Relaxed structures: I4/m Ti5Te4(110) on Pm-3m VRh3(110)

3 cells of Ti5Te4(110) on 4 of VRh3(110), with [1-11] along [001]; the film is strained by +4.5% and −4.5% in the plane and +0.2% along its normal. The learned potential PET-MAD placed the film on the substrate, for up to three pairs of terminations. DFT then relaxed up to 6 Å on each side of the interface, with the rest of the substrate held and the rest of the film rigid, and the same atoms of each slab alone.

The interface (60 Rh, 24 Te, 30 Ti and 20 V atoms), relaxed in r2SCAN+rVV10:
134
Lattice="-7.5386 0 0 -3.7693 -10.6612 0 0 0 40.32" pbc="T T F"
Rh -7.539 -5.335 7.303
Rh -3.769 -5.335 7.303
Rh -7.539 -0.004 7.303
Rh -3.769 -0.004 7.303
V -7.539 -7.996 7.451
V -3.769 -7.996 7.451
V -7.539 -2.665 7.451
V -3.769 -2.665 7.451
Rh -9.422 -9.316 8.464
Rh -5.653 -9.316 8.464
Rh -9.424 -6.679 8.466
Rh -5.655 -6.679 8.466
Rh -5.653 -3.985 8.464
Rh -1.884 -3.985 8.464
Rh -5.655 -1.348 8.466
Rh -1.886 -1.348 8.466
V -7.539 -10.659 9.853
V -3.769 -10.659 9.853
Rh -7.539 -7.997 9.866
Rh -3.77 -7.997 9.866
V -7.539 -5.328 9.853
V -3.769 -5.328 9.853
Rh -7.539 -2.667 9.866
Rh -3.77 -2.667 9.866
Rh -9.424 -9.334 11.186
Rh -5.654 -9.334 11.186
Rh -9.424 -6.66 11.187
Rh -5.655 -6.66 11.187
Rh -5.654 -4.003 11.186
Rh -1.885 -4.003 11.186
Rh -5.655 -1.329 11.187
Rh -1.885 -1.329 11.187
V -7.539 -7.996 12.518
V -3.769 -7.996 12.518
Rh -7.539 -5.331 12.518
Rh -3.769 -5.331 12.518
V -7.539 -2.665 12.518
V -3.769 -2.665 12.518
Rh -3.769 0 12.518
Rh 0 0 12.518
Rh -9.423 -9.329 13.851
Rh -5.654 -9.329 13.851
Rh -9.423 -6.663 13.851
Rh -5.654 -6.663 13.851
Rh -5.654 -3.998 13.851
Rh -1.885 -3.998 13.851
Rh -5.654 -1.333 13.851
Rh -1.885 -1.333 13.851
V -7.531 -10.644 15.182
Rh -7.54 -8.01 15.185
Rh -3.766 -8.001 15.156
V -7.53 -5.306 15.226
V -3.779 -5.321 15.199
Rh -7.542 -2.653 15.182
Rh -3.765 -2.671 15.169
V -7.536 -0.011 15.268
Rh -5.658 -6.633 16.439
Rh -9.43 -9.331 16.519
Rh -5.626 -9.315 16.515
Rh -9.423 -6.657 16.455
Rh -5.677 -3.989 16.5
Rh -1.869 -3.995 16.504
Rh -5.639 -1.332 16.461
Rh -1.902 -1.323 16.53
Rh -3.777 -5.327 17.746
Rh -7.512 -10.592 17.808
V -3.723 -7.942 17.755
Rh -7.545 -5.363 17.79
Rh -7.535 -0.066 17.817
V -7.569 -8.009 17.883
V -7.574 -2.671 17.871
V -3.698 -2.704 17.902
Rh -5.504 -1.363 19.038
Rh -5.601 -6.761 19.076
Rh -9.531 -6.671 19.055
Rh -5.603 -4.03 19.139
Rh -9.454 -9.321 19.209
Rh -5.513 -9.321 19.22
Rh -1.966 -4.014 19.198
Rh -2.063 -1.388 19.22
Ti -7.331 -10.135 20.514
Te -8.181 -7.517 21.029
Te -7.347 -3.752 21.015
Ti -4.492 -2.66 20.969
Ti -5.75 -5.98 21.223
Te -6.14 -0.371 21.277
Te -4.708 -8.551 21.727
Te -3.225 -4.983 21.738
Te -2.118 -1.419 21.901
Ti -9.679 -8.93 22.963
Ti -8.318 -5.489 23.008
Ti -7.239 -1.963 23.117
Ti -6.923 -7.911 23.441
Ti -5.623 -4.218 23.434
Ti -4.417 -0.772 23.428
Ti -4.224 -6.689 23.804
Ti -5.471 -10.226 23.869
Ti -2.949 -3.174 23.868
Te -9.241 -7.156 25.019
Te -6.711 -0.014 25.014
Te -7.995 -3.65 25.072
Ti -7.995 -9.496 25.664
Ti -6.738 -5.942 25.664
Ti -5.482 -2.389 25.664
Te -5.438 -8.328 25.862
Te -4.181 -4.774 25.862
Te -2.925 -1.221 25.862
Te -9.082 -9.173 28.192
Te -7.826 -5.619 28.192
Te -6.569 -2.065 28.192
Ti -6.525 -8.002 28.394
Ti -5.269 -4.449 28.394
Ti -4.012 -0.895 28.394
Te -5.259 -10.354 29.03
Te -4.003 -6.8 29.03
Te -2.746 -3.246 29.03
Ti -9.041 -7.212 30.184
Ti -7.785 -3.658 30.184
Ti -6.529 -0.105 30.184
Ti -7.551 -9.648 30.567
Ti -6.295 -6.094 30.567
Ti -5.038 -2.54 30.567
Ti -4.804 -8.534 31.08
Ti -3.547 -4.98 31.08
Ti -2.291 -1.426 31.08
Te -9.853 -8.929 32.25
Te -8.596 -5.376 32.25
Te -7.34 -1.822 32.25
Ti -7.316 -7.748 32.529
Ti -6.059 -4.195 32.529
Ti -4.803 -0.641 32.529
Te -6.092 -10.113 33.067
Te -4.835 -6.559 33.067
Te -3.579 -3.006 33.067

The strained slab of I4/m Ti5Te4(110) alone (24 Te and 30 Ti atoms), relaxed in r2SCAN+rVV10:
54
Lattice="-7.5386 0 0 -3.7693 -10.6612 0 0 0 25.6" pbc="T T F"
Te -8.323 -7.402 6.757
Te -7.066 -3.848 6.757
Te -5.81 -0.294 6.757
Ti -7.102 -9.761 7.32
Ti -5.846 -6.207 7.322
Ti -4.589 -2.652 7.32
Te -4.578 -8.567 7.582
Te -3.322 -5.013 7.582
Te -2.065 -1.46 7.582
Ti -9.649 -8.979 8.728
Ti -8.392 -5.425 8.728
Ti -7.136 -1.872 8.728
Ti -6.87 -7.854 9.251
Ti -5.613 -4.297 9.251
Ti -4.357 -0.745 9.251
Ti -5.384 -10.274 9.642
Ti -4.128 -6.72 9.643
Ti -2.871 -3.166 9.642
Te -9.174 -7.153 10.768
Te -7.918 -3.6 10.768
Te -6.661 -0.046 10.768
Ti -7.918 -9.486 11.438
Ti -6.662 -5.932 11.438
Ti -5.405 -2.378 11.438
Te -5.361 -8.317 11.636
Te -4.105 -4.764 11.636
Te -2.848 -1.21 11.636
Te -9.006 -9.162 13.966
Te -7.749 -5.608 13.966
Te -6.493 -2.055 13.966
Ti -6.449 -7.992 14.168
Ti -5.192 -4.438 14.168
Ti -3.936 -0.884 14.168
Te -5.183 -10.343 14.804
Te -3.926 -6.789 14.804
Te -2.67 -3.236 14.804
Ti -8.965 -7.202 15.958
Ti -7.709 -3.648 15.958
Ti -6.452 -0.094 15.958
Ti -7.475 -9.637 16.34
Ti -6.218 -6.083 16.34
Ti -4.962 -2.529 16.34
Ti -4.727 -8.523 16.853
Ti -3.471 -4.969 16.853
Ti -2.214 -1.416 16.853
Te -9.776 -8.919 18.024
Te -8.52 -5.365 18.024
Te -7.263 -1.811 18.024
Ti -7.239 -7.738 18.302
Ti -5.983 -4.184 18.302
Ti -4.726 -0.63 18.302
Te -6.016 -10.102 18.841
Te -4.759 -6.549 18.841
Te -3.503 -2.995 18.841

The interface (60 Rh, 24 Te, 30 Ti and 20 V atoms), relaxed in r2SCAN+rVV10:
134
Lattice="-7.5386 0 0 -3.7693 -10.6612 0 0 0 40.32" pbc="T T F"
Rh -9.416 -5.987 6.998
Rh -5.647 -5.987 6.998
Rh -5.647 -0.656 6.998
Rh -1.878 -0.656 6.998
Rh -7.539 -7.957 8.132
Rh -3.77 -7.957 8.132
Rh -7.539 -2.627 8.132
Rh -3.77 -2.627 8.132
V -7.536 -10.613 8.237
V -3.767 -10.613 8.237
V -7.536 -5.283 8.237
V -3.767 -5.283 8.237
Rh -9.425 -9.322 9.397
Rh -5.656 -9.322 9.397
Rh -5.656 -3.991 9.397
Rh -1.887 -3.991 9.397
Rh -9.425 -6.701 9.476
Rh -5.656 -6.701 9.476
Rh -5.656 -1.371 9.476
Rh -1.886 -1.371 9.476
V -7.537 -8.007 10.712
V -3.767 -8.007 10.712
V -7.537 -2.676 10.712
V -3.767 -2.676 10.712
Rh -7.54 -10.658 10.786
Rh -3.77 -10.658 10.786
Rh -7.54 -5.327 10.786
Rh -3.77 -5.327 10.786
Rh -9.425 -9.327 12.085
Rh -5.656 -9.327 12.085
Rh -9.425 -6.662 12.102
Rh -5.655 -6.662 12.102
Rh -5.655 -3.996 12.085
Rh -1.886 -3.996 12.085
Rh -5.655 -1.331 12.102
Rh -1.886 -1.331 12.102
Rh -7.539 -7.996 13.41
Rh -3.769 -7.996 13.41
V -7.539 -5.331 13.41
V -3.769 -5.331 13.41
Rh -7.539 -2.665 13.41
Rh -3.769 -2.665 13.41
V -3.769 0 13.41
V 0 0 13.41
Rh -9.42 -9.324 14.748
Rh -5.656 -6.661 14.732
Rh -5.653 -3.997 14.718
Rh -1.889 -3.998 14.721
Rh -5.652 -1.33 14.744
Rh -1.889 -1.326 14.732
Rh -5.648 -9.324 14.752
Rh -9.426 -6.676 14.769
Rh -11.298 -10.647 16.066
Rh -7.549 -10.646 16.076
V -7.545 -8.001 16.077
V -3.768 -8.007 16.108
Rh -7.535 -5.328 16.052
Rh -3.769 -5.328 16.055
V -7.556 -2.667 16.077
V -3.768 -2.679 16.07
Rh -5.643 -9.303 17.45
Rh -5.643 -6.693 17.384
Rh -5.671 -4.023 17.409
Rh -1.892 -3.974 17.35
Rh -5.672 -1.331 17.427
Rh -1.891 -1.285 17.388
Rh -9.428 -9.315 17.48
Rh -9.391 -6.673 17.502
V -0.024 -0.017 18.539
V -7.491 -10.647 18.585
V -7.557 -5.424 18.585
V -3.82 -5.357 18.558
Rh -3.717 -2.675 18.748
Rh -3.759 -7.96 18.84
Rh -7.615 -2.669 18.778
Rh -7.501 -8.069 18.879
Rh -1.925 -4.565 19.935
Ti -5.628 -3.501 19.917
Rh -5.726 -6.264 19.989
Rh -2.015 -0.967 20.045
Rh -5.582 -0.823 20.017
Ti -8.648 -8.992 20.782
Te -2.592 -6.747 21.145
Te -3.829 -10.125 21.198
Te -8.267 -2.882 21.423
Ti -7.531 -5.478 21.578
Te -6.341 -7.885 22.083
Te -3.83 -0.727 22.073
Te -4.941 -4.29 22.419
Ti -2.302 -4.705 23.138
Ti -3.821 -8.293 23.216
Ti -1.324 -1.051 23.263
Ti -9.884 -10.645 23.634
Ti -8.627 -7.213 23.657
Ti -7.247 -3.486 23.818
Ti -7.214 -9.564 24.141
Ti -6.016 -6.099 24.22
Ti -4.545 -2.292 24.221
Te -3.36 -6.407 25.204
Te -4.644 -9.944 25.291
Te -2.086 -2.851 25.258
Ti -9.697 -8.753 25.972
Ti -8.44 -5.199 25.972
Ti -7.184 -1.645 25.972
Te -7.14 -7.585 26.17
Te -5.883 -4.031 26.17
Te -4.627 -0.477 26.17
Te -3.246 -8.429 28.499
Te -1.989 -4.875 28.499
Te -0.733 -1.322 28.499
Ti -8.227 -7.259 28.702
Ti -6.971 -3.705 28.702
Ti -5.715 -0.151 28.702
Te -6.961 -9.61 29.338
Te -5.705 -6.056 29.338
Te -4.449 -2.503 29.338
Ti -4.462 -10.022 30.492
Ti -3.205 -6.469 30.492
Ti -1.949 -2.915 30.492
Ti -9.253 -8.904 30.874
Ti -7.997 -5.35 30.874
Ti -6.741 -1.796 30.874
Ti -6.506 -7.79 31.387
Ti -5.25 -4.237 31.387
Ti -3.993 -0.683 31.387
Te -4.016 -8.186 32.558
Te -2.76 -4.632 32.558
Te -1.504 -1.078 32.558
Ti -10.274 -10.559 32.836
Ti -9.018 -7.005 32.836
Ti -7.762 -3.451 32.836
Te -7.794 -9.37 33.375
Te -6.538 -5.816 33.375
Te -5.281 -2.262 33.375

The interface (60 Rh, 24 Te, 30 Ti and 20 V atoms), relaxed in r2SCAN+rVV10:
134
Lattice="-7.5386 0 0 -3.7693 -10.6612 0 0 0 40.32" pbc="T T F"
Rh -9.423 -9.375 7.282
Rh -5.653 -9.375 7.282
Rh -9.42 -6.621 7.282
Rh -5.651 -6.621 7.282
Rh -5.653 -4.045 7.282
Rh -1.884 -4.045 7.282
Rh -5.651 -1.29 7.282
Rh -1.881 -1.29 7.282
V -11.304 -10.659 8.44
V -7.534 -10.659 8.44
V -7.534 -5.329 8.44
V -3.765 -5.329 8.44
Rh -7.538 -7.995 8.565
Rh -3.769 -7.995 8.565
Rh -7.538 -2.664 8.565
Rh -3.769 -2.664 8.565
Rh -9.423 -9.324 9.861
Rh -5.654 -9.324 9.861
Rh -9.425 -6.669 9.863
Rh -5.656 -6.669 9.863
Rh -5.654 -3.994 9.861
Rh -1.884 -3.994 9.861
Rh -5.656 -1.338 9.863
Rh -1.886 -1.338 9.863
V -7.535 -7.995 11.141
V -3.766 -7.995 11.141
V -7.535 -2.664 11.141
V -3.766 -2.664 11.141
Rh -7.538 -5.33 11.196
Rh -3.769 -5.33 11.196
Rh -3.769 0 11.196
Rh 0.001 0 11.196
Rh -9.423 -9.329 12.493
Rh -5.654 -9.329 12.493
Rh -9.423 -6.663 12.493
Rh -5.654 -6.663 12.493
Rh -5.654 -3.998 12.493
Rh -1.885 -3.998 12.493
Rh -5.654 -1.333 12.493
Rh -1.885 -1.333 12.493
Rh -7.539 -7.996 13.826
Rh -3.769 -7.996 13.826
V -7.539 -5.331 13.826
V -3.769 -5.331 13.826
Rh -7.539 -2.665 13.826
Rh -3.769 -2.665 13.826
V -3.769 0 13.826
V 0 0 13.826
Rh -9.42 -9.328 15.142
Rh -5.647 -1.338 15.143
Rh -5.662 -9.314 15.161
Rh -9.418 -6.667 15.18
Rh -5.663 -6.667 15.18
Rh -5.67 -3.996 15.175
Rh -1.869 -4.005 15.173
Rh -1.884 -1.343 15.16
Rh -3.776 -10.649 16.41
Rh -3.769 -5.316 16.44
Rh -3.757 -0.016 16.438
V -7.519 -7.999 16.48
V -3.778 -7.978 16.459
Rh -7.552 -5.355 16.543
V -7.546 -2.668 16.496
V -3.754 -2.671 16.483
Rh -9.406 -9.311 17.821
Rh -5.604 -1.33 17.802
Rh -5.689 -9.371 17.863
Rh -5.657 -6.685 17.911
Rh -5.723 -3.977 17.886
Rh -1.891 -1.361 17.858
Rh -9.436 -6.648 17.995
Rh -1.819 -4 17.985
V -3.757 -5.335 18.819
V -7.409 -0.042 18.826
V -7.57 -10.58 18.878
V -7.567 -5.321 19.034
Rh -3.768 -8.129 19.192
Rh -7.571 -8.036 19.181
Rh -3.802 -2.692 19.183
Rh -7.5 -2.551 19.288
Ti -1.738 -3.375 20.77
Te -5.625 -7.912 21.023
Ti -2.814 -6.698 20.99
Ti -4.457 -10.407 21.164
Te -4.412 -4.474 21.201
Te -3.175 -1.032 21.2
Te -9.427 -9.163 21.803
Te -8.034 -5.564 21.927
Te -6.87 -2.051 21.869
Ti -6.877 -9.561 22.992
Ti -5.579 -6.079 23.092
Ti -4.427 -2.525 23.119
Ti -4.152 -8.463 23.474
Ti -2.836 -4.88 23.48
Ti -1.625 -1.391 23.479
Ti -8.996 -7.329 23.896
Ti -7.692 -3.732 23.936
Ti -6.483 -0.181 23.898
Te -6.464 -7.771 25.067
Te -5.191 -4.213 25.11
Te -3.932 -0.615 25.051
Ti -5.211 -10.092 25.712
Ti -3.954 -6.538 25.712
Ti -2.698 -2.984 25.712
Te -10.192 -8.924 25.91
Te -8.936 -5.37 25.91
Te -7.679 -1.816 25.91
Te -6.298 -9.768 28.24
Te -5.042 -6.214 28.24
Te -3.785 -2.661 28.24
Ti -3.741 -8.598 28.442
Ti -2.485 -5.044 28.442
Ti -1.228 -1.49 28.442
Te -8.757 -7.395 29.078
Te -7.501 -3.842 29.078
Te -6.245 -0.288 29.078
Ti -6.258 -7.808 30.232
Ti -5.001 -4.254 30.232
Ti -3.745 -0.7 30.232
Ti -4.767 -10.243 30.614
Ti -3.511 -6.689 30.614
Ti -2.254 -3.135 30.614
Ti -9.558 -9.129 31.127
Ti -8.302 -5.575 31.127
Ti -7.046 -2.022 31.127
Te -7.069 -9.525 32.298
Te -5.812 -5.971 32.298
Te -4.556 -2.417 32.298
Ti -4.532 -8.344 32.576
Ti -3.275 -4.79 32.576
Ti -2.019 -1.236 32.576
Te -9.59 -7.155 33.115
Te -8.334 -3.601 33.115
Te -7.077 -0.047 33.115
